Relaxed structures: amorphous Al70Ca30 oxide

A learned potential made each cell by melting and quenching, and DFT then relaxed it at 0 K.

A cell of the glass, with its volume free (Al30Ca13O58), relaxed in r2SCAN+rVV10:
101
Lattice="10.6507 0 0 0 10.6507 0 0 0 10.6507" pbc="T T T"
O 2.322 7.707 0.027
O 5.722 1.238 0.401
O 3.419 10.395 0.55
Al 7.265 1.959 0.595
O 6.795 3.664 0.841
O 3.994 5.647 0.965
Ca 4.45 3.44 1.179
O 8.203 5.928 1.289
O 7.989 9.672 1.308
Al 9.897 6.356 1.431
Al 9.697 9.469 1.359
Al 4.732 0.364 1.5
Al 0.277 3.274 1.605
O 1.816 2.454 1.726
O 0.439 5.071 1.786
Ca 3.887 7.688 2.105
O 7.929 1.66 2.208
O 9.949 7.933 2.275
O 10.481 10.612 2.468
O 5.458 9.801 2.565
O 4.161 1.507 2.724
Al 7.19 9.743 2.847
Ca 7.701 3.977 2.931
O 9.959 2.95 3.003
Al 2.53 1.893 3.18
O 2.306 8.716 3.218
Al 9.374 1.257 3.271
O 5.255 4.158 3.54
O 7.47 8.128 3.522
Al 1.018 9.79 3.613
Ca 0.948 5.084 4.038
Al 9.182 7.769 3.983
O 8.202 10.619 4.086
O 1.943 0.574 4.182
O 2.51 3.328 4.249
O 9.565 6.053 4.163
O 4.957 7.282 4.29
Ca 3.845 9.907 4.399
Al 5.519 5.631 4.493
O 10.491 8.914 4.747
Al 4.135 3.572 4.871
O 10.114 1.188 5.045
O 7.174 5.736 4.975
Al 6.455 8.065 5.049
Ca 6.557 1.2 5.234
O 8.037 3.326 5.408
Al 8.818 5.005 5.437
O 5.79 9.666 5.481
O 4.528 2.064 5.657
Al 9.222 10.248 5.673
O 10.466 4.042 5.77
O 4.522 5.032 5.83
O 8.292 8.409 5.813
Ca 1.538 1.973 6.074
O 1.222 6.474 6.112
Al 9.357 2.389 6.175
O 2.199 9.071 6.325
Al 0.623 8.242 6.474
O 8.276 0.905 6.671
Ca 3.556 7.006 6.703
O 6.197 7.282 6.862
Al 0.883 4.894 6.962
O 2.323 3.893 7.06
O 8.844 5.772 7.051
Al 7.941 7.252 7.076
O 10.174 9.709 7.116
Al 4.538 1.826 7.417
Ca 6.248 4.93 7.495
O 2.992 0.993 7.661
Ca 5.91 9.384 7.72
O 5.965 0.938 7.752
O 10.123 2.417 7.762
Al 2.612 9.943 7.777
O 4.887 3.356 8.136
O 0.249 7.708 8.238
Al 7.619 0.947 8.337
O 3.92 8.924 8.352
Al 3.354 4.102 8.475
O 0.419 4.977 8.621
Al 9.421 9.163 8.648
O 3.681 5.846 8.734
O 8.474 7.564 8.734
Al 9.762 6.154 8.847
O 7.842 9.953 8.87
Al 9.607 3.161 9.253
O 1.75 9.766 9.278
O 8.69 4.702 9.442
O 8.112 2.042 9.626
O 6.283 5.915 9.734
Al 0.86 8.234 9.871
O 2.869 3.419 9.99
Al 3.415 9.022 10.107
Al 4.633 6.369 10.155
Ca 1.873 1.407 10.267
O 10.138 9.342 10.318
O 10.456 6.761 10.465
O 10.554 2.789 10.645
Al 7.457 5.01 10.642
Ca 1.822 5.391 10.563
O 4.929 8.082 10.604
Ca 7.177 8.12 10.6

A cell of the glass, with its volume free (Al30Ca13O58), relaxed in r2SCAN+rVV10:
101
Lattice="10.7602 0 0 0 10.7602 0 0 0 10.7602" pbc="T T T"
Al 7.266 5.235 0.012
O 2.254 7.717 0.319
Al 7.786 8.424 0.3
Al 1.359 4.566 0.363
O 2.691 10.71 0.386
O 0.926 2.88 0.513
O 5.67 4.679 0.458
O 4.977 1.519 0.569
O 8.419 4.103 0.654
O 8.312 1.275 0.881
O 7.285 6.836 0.948
Al 9.521 0.063 1.042
Ca 1.154 9.367 1.337
Al 3.6 0.929 1.499
O 8.662 9.329 1.535
O 4.202 6.43 1.568
Ca 6.499 0.13 1.783
O 1.958 5.167 1.928
Al 2.366 6.948 1.945
Al 5.837 7.02 2.021
O 0.12 0.497 2.069
Al 0.894 2.096 2.069
O 5.528 8.71 2.165
O 2.659 2.126 2.427
Ca 4.137 4.165 2.596
O 0.683 7.381 2.732
Ca 7.747 4.247 2.809
O 4.205 0.064 2.973
O 2.86 8.262 3.213
O 10.73 2.896 3.306
Ca 8.963 7.578 3.332
O 5.872 3.119 3.412
O 6.472 6.251 3.449
Al 4.398 9.129 3.461
Ca 0.542 5.092 3.718
O 7.146 0.636 3.87
O 9.129 5.435 4.274
Al 1.339 7.971 4.414
Ca 3.216 1.462 4.543
O 4.115 5.496 4.479
Al 6.718 2.182 4.557
Al 10.127 2.034 4.718
O 8.397 2.824 4.685
Al 5.388 6.588 4.806
O 7.728 8.728 4.752
O 10.375 8.171 4.943
O 5.1 8.376 4.94
Al 7.966 10.406 5.014
O 1.663 6.407 5.228
O 1.002 1.364 5.428
O 2.524 3.608 5.436
O 9.523 0.441 5.487
O 1.719 9.443 5.493
Al 8.956 4.304 5.567
Al 2.916 5.315 5.712
O 10.485 3.461 5.98
O 3.959 0.134 6.211
O 6.055 2.205 6.201
Al 6.602 8.521 6.223
Al 0.42 10.524 6.248
Al 1.316 2.83 6.399
O 6.839 10.426 6.417
Al 9.775 7.89 6.505
O 5.697 6.536 6.551
Al 5.44 0.694 6.843
Al 2.764 9.818 6.919
O 8.072 7.777 7.034
O 8.214 4.201 7.081
O 10.303 9.35 7.416
O 3.322 5.507 7.457
Ca 8.204 1.828 7.594
O 1.553 0.143 7.66
Ca 6.171 4.443 7.729
O 10.172 6.592 7.688
Al 4.578 7.292 7.814
O 3.131 8.389 7.888
O 5.748 8.705 7.86
O 1.586 3.227 8.083
Al 3.055 4.091 8.534
Ca 10.178 4.338 8.464
Al 8.561 6.885 8.455
O 5.458 0.573 8.628
O 4.455 3.112 8.676
O 8.159 10.62 8.726
Al 6.569 9.941 8.827
Ca 1.409 7.057 9.02
Al 9.559 9.675 8.991
O 9.679 2.316 9.237
O 7.579 5.689 9.154
O 7.007 2.696 9.437
O 4.722 6.793 9.486
Ca 1.091 1.292 9.595
Al 5.398 2.046 9.705
O 8.874 8.143 9.679
O 0.334 5.477 10.096
O 2.916 4.74 10.188
Ca 4.04 8.96 10.364
O 10.471 10.284 10.356
Al 8.45 2.577 10.486
O 6.422 9.374 10.487
Al 4.323 5.67 10.708

A cell of the glass, with its volume free (Al30Ca13O58), relaxed in r2SCAN+rVV10:
101
Lattice="10.8391 0 0 0 10.8391 0 0 0 10.8391" pbc="T T T"
O 10.717 5.203 0.074
O 2.469 8.429 0.349
O 3.332 5.82 0.369
O 10.238 8.451 0.56
Al 1.622 5.187 0.688
Ca 10.001 10.757 0.928
O 4.925 3.551 0.993
O 10.802 2.244 1.148
Ca 9.226 6.583 1.194
Al 0.949 8.303 1.268
Ca 7.201 2.606 1.364
Al 3.246 7.132 1.61
Al 6.144 8.39 1.586
O 1.412 6.678 1.737
O 7.034 6.916 1.847
O 2.771 1.684 2.011
O 4.468 8.316 1.954
Ca 3.28 10.344 1.983
O 5.456 1.278 2.088
O 1.616 4.181 2.211
Al 1.25 2.426 2.299
Al 4.251 2.584 2.3
O 1.347 9.33 2.61
O 6.772 9.699 2.604
Al 7.047 5.728 3.142
O 8.715 2.435 3.16
O 6.549 4.045 3.249
O 3.549 6.233 3.222
O 9.918 10.525 3.252
Al 5.891 0.185 3.395
O 8.783 5.827 3.351
Al 2.505 4.86 3.574
Al 9.795 1.273 3.913
O 0.535 2.113 3.877
O 3.686 3.487 3.906
Al 0.328 9.47 4.024
O 4.303 10.548 3.995
Ca 7.885 8.423 4.101
Al 7.371 2.858 4.249
Ca 10.146 4.385 4.187
O 6.227 6.702 4.382
O 6.688 1.275 4.511
Al 4.48 6.787 4.64
O 10.143 8.161 4.573
O 1.409 5.08 4.879
O 1.295 9.974 5.419
Al 4.315 9.747 5.536
O 9.472 1.093 5.634
O 8.22 3.653 5.579
O 3.782 8.079 5.611
Al 4.014 3.801 5.663
O 6.106 9.49 5.723
Ca 1.478 1.526 5.931
O 4.388 5.508 5.877
Al 9.846 7.449 6.127
Ca 6.948 5.505 6.31
O 8.094 7.662 6.339
O 5.399 3.044 6.383
Al 9.232 2.592 6.565
O 10.825 3.264 6.622
Al 0.972 4.753 6.567
O 10.344 5.878 6.645
Ca 6.363 0.838 6.654
O 2.619 3.48 6.708
O 3.935 0.096 6.827
Al 6.783 8.603 7.084
Al 1.173 9.46 7.101
O 10.528 8.518 7.362
Ca 9.299 10.483 7.392
Ca 3.584 6.869 7.602
O 0.648 0.208 7.718
O 8.348 1.815 7.881
Al 5.525 3.303 8.11
O 1.714 5.358 8.106
O 5.918 7.388 8.058
O 7.274 9.934 8.09
O 6.965 4.265 8.211
O 2.224 8.672 8.287
Al 3.898 0.794 8.445
Al 2.506 3.754 8.622
O 5.435 1.65 8.701
O 2.51 1.878 8.704
Ca 10.683 6.695 8.904
O 4.231 4.203 8.983
Al 1.013 1.075 9.185
O 10.505 2.203 9.417
Al 8.724 2.08 9.55
O 8.342 6.52 9.58
Al 7.608 4.92 9.655
Al 6.665 7.249 9.675
O 3.941 10.441 9.728
Al 2.47 9.503 9.833
Ca 6.304 10.68 10.011
O 1.764 3.776 10.312
O 8.482 3.624 10.431
O 6.106 5.648 10.35
O 1.187 10.648 10.36
O 8.168 0.927 10.711
Al 0 3.423 10.682
Al 4.61 4.758 10.67
O 6.421 8.598 10.706

A cell of the glass, with its volume free (Al30Ca13O58), relaxed in r2SCAN+rVV10:
101
Lattice="10.8353 0 0 0 10.8353 0 0 0 10.8353" pbc="T T T"
Al 0.412 1.307 0.541
O 5.818 4.989 0.53
O 1.873 8.83 0.476
Al 2.985 10.197 0.451
O 5.929 1.9 0.685
O 9.759 0.485 0.846
Al 6.727 3.417 0.768
O 9.733 8.644 0.795
O 3.518 1.095 1.029
Al 4.06 5.198 0.965
O 9.541 5.293 1.02
O 7.249 10.335 1.327
O 4.265 9.49 1.534
Al 0.554 8.647 1.55
Al 8.904 10.044 1.713
O 3.193 3.899 1.799
Ca 7.449 6.169 1.937
Ca 9.643 2.968 2.086
O 3.933 6.535 2.074
O 1.09 1.659 2.222
Al 2.806 2.242 2.183
Ca 5.491 0.45 2.447
O 7.405 3.662 2.422
Al 10.322 5.934 2.434
O 0.773 7.101 2.366
O 6.259 7.97 2.596
Al 4.474 8.111 2.612
O 0.565 9.809 2.795
O 0.145 4.531 3.214
Ca 2.289 5.567 3.302
O 9.12 6.729 3.446
Al 0.351 0.524 3.533
O 9.583 1.215 3.514
O 8.751 9.586 3.486
O 3.48 1.797 3.734
Al 7.097 8.912 3.818
Al 6.992 3.594 4.159
O 3.949 8.595 4.201
O 6.579 10.531 4.316
Al 8.25 0.44 4.404
O 5.332 3.948 4.463
Ca 0.229 8.37 4.668
O 7.577 2.121 4.925
Al 3.865 3.101 4.906
O 7.843 4.94 5.011
Al 8.376 6.641 5.035
Ca 10.161 4.152 5.184
O 2.675 4.376 5.154
O 7.147 7.855 5.238
O 0.718 10.698 5.195
Ca 3.221 0.165 5.555
O 2.141 7.116 5.585
Al 3.777 7.945 5.807
O 10.795 2.333 5.977
O 8.766 0.233 6.148
O 4.071 2.104 6.304
O 9.557 6.95 6.254
Al 10.513 0.695 6.421
Ca 5.929 5.187 6.377
Al 2.117 5.5 6.382
Al 7.614 1.706 6.716
O 4.585 6.775 6.804
O 4.401 9.361 6.767
O 0.466 5.172 6.897
Ca 6.835 9.399 7.045
O 6.534 3.181 7.195
O 6.343 0.687 7.489
Al 5.195 2.06 7.606
O 2.554 0.04 7.721
Al 10.091 6.185 7.762
O 2.936 5.243 7.914
O 8.619 2.324 8.046
Ca 10.755 3.131 8.024
O 10.782 0.689 8.18
Al 3.566 9.617 8.312
O 6.658 5.263 8.516
Al 3.94 6.664 8.494
Al 7.694 3.813 8.565
O 9.242 4.825 8.595
O 2.832 8.052 8.603
Al 1.589 0.96 8.78
O 1.924 2.67 8.9
O 10.165 7.387 9.049
O 4.631 2.448 9.177
Al 2.288 4.317 9.309
O 7.959 9.367 9.252
Ca 8.716 0.659 9.586
O 5.18 7.287 9.587
O 0.688 4.971 9.739
O 4.238 10.425 9.863
Al 6.382 6.106 9.957
Ca 1.408 7.113 10.005
Al 8.921 8.117 10.05
Al 9.895 4.443 10.343
O 3.268 5.457 10.28
O 7.965 3.576 10.38
O 1.581 0.403 10.457
Al 4.624 1.366 10.471
O 7.627 7.072 10.715
O 10.51 2.783 10.764
Ca 6.09 9.019 10.828

A cell of the glass, with its volume free (Al30Ca13O58), relaxed in r2SCAN+rVV10:
101
Lattice="10.7186 0 0 0 10.7186 0 0 0 10.7186" pbc="T T T"
O 7.093 2.813 0.132
O 5.163 1.366 0.183
Al 10.465 0.109 0.296
O 8.073 5.091 0.638
O 0.985 9.657 0.587
O 4.792 4.288 0.671
O 6.673 8.482 0.693
O 10.555 1.774 0.765
Al 8.398 8.636 0.817
Al 5.594 2.761 1.25
O 1.933 4.116 1.183
Al 9.499 5.879 1.199
Ca 6.173 6.288 1.442
O 9.193 10.104 1.392
O 2.97 0.353 1.612
Ca 8.773 2.886 1.717
Al 3.489 4.32 1.855
O 9.028 7.394 1.945
O 2.54 8.024 1.948
O 10.298 4.618 2.032
Al 1.967 9.677 2.004
Ca 5.329 10.016 2.118
Ca 1.388 2.206 2.304
O 3.875 2.743 2.5
O 6.571 2.776 2.805
O 3.996 5.561 2.937
O 7.272 0.096 3.04
Al 3.533 7.234 3.103
Al 8.962 10.512 3.121
O 5.026 8.1 3.208
O 7.196 6.543 3.55
O 9.639 1.367 3.622
Al 10.609 4.818 3.71
O 1.394 9.715 3.702
Al 8.853 7.223 3.833
Al 6.554 1.373 3.953
O 10.618 6.628 4.016
O 4.968 0.697 4.077
Al 3.879 2.032 4.127
O 9.131 9.055 4.168
O 1.182 3.822 4.29
O 9.067 4.147 4.307
Al 1.046 8.026 4.381
Al 6.051 7.52 4.507
O 2.218 1.458 4.592
Ca 6.402 4.506 4.553
O 2.601 7.253 4.567
Al 9.12 2.475 4.899
O 4.505 3.209 5.252
Ca 3.157 5.089 5.312
O 7.479 1.912 5.446
Al 1.891 10.504 5.376
O 6.568 8.897 5.456
O 5.223 6.407 5.598
Al 1.187 2.571 5.712
O 8.545 7.056 5.684
Al 8.31 8.787 5.786
O 0.979 8.848 5.942
O 10.185 2.689 6.247
O 7.301 4.354 6.543
O 3.391 10.224 6.465
Ca 9.481 5.161 6.688
Ca 3.905 7.962 6.688
O 1.245 0.814 6.811
O 2.024 3.631 6.798
Al 7.201 2.755 7.145
O 2.208 6.371 7.138
O 8.445 9.762 7.173
Ca 6.083 10.25 7.229
Al 1.149 7.789 7.348
Ca 3.866 2.436 7.427
Ca 6.646 6.283 7.523
O 10.398 7.111 7.791
O 5.95 1.773 7.949
Al 2.295 10.534 7.908
Al 2.192 4.853 8.159
O 5.613 8.296 8.282
O 3.898 4.385 8.351
O 2.041 8.868 8.399
Ca 10.513 2.153 8.519
O 8.179 2.776 8.652
O 8.613 5.526 8.772
Al 8.701 9.881 8.869
O 2.899 0.897 9.137
O 0.748 4.138 9.052
O 10.081 0.092 9.315
O 6.159 5.049 9.296
Al 9.646 6.812 9.272
O 7.224 10.631 9.455
Al 6.672 1.561 9.634
Al 7.656 4.315 9.747
Al 4.474 5.238 9.807
O 8.902 8.334 9.845
O 2.555 5.74 9.855
Al 5.481 8.401 10.039
Ca 2.491 7.923 10.422
O 4.703 6.892 10.523
Al 1.174 4.915 10.564
O 10.664 6.269 10.648
O 4.256 9.534 10.556
Al 3.653 0.443 10.663
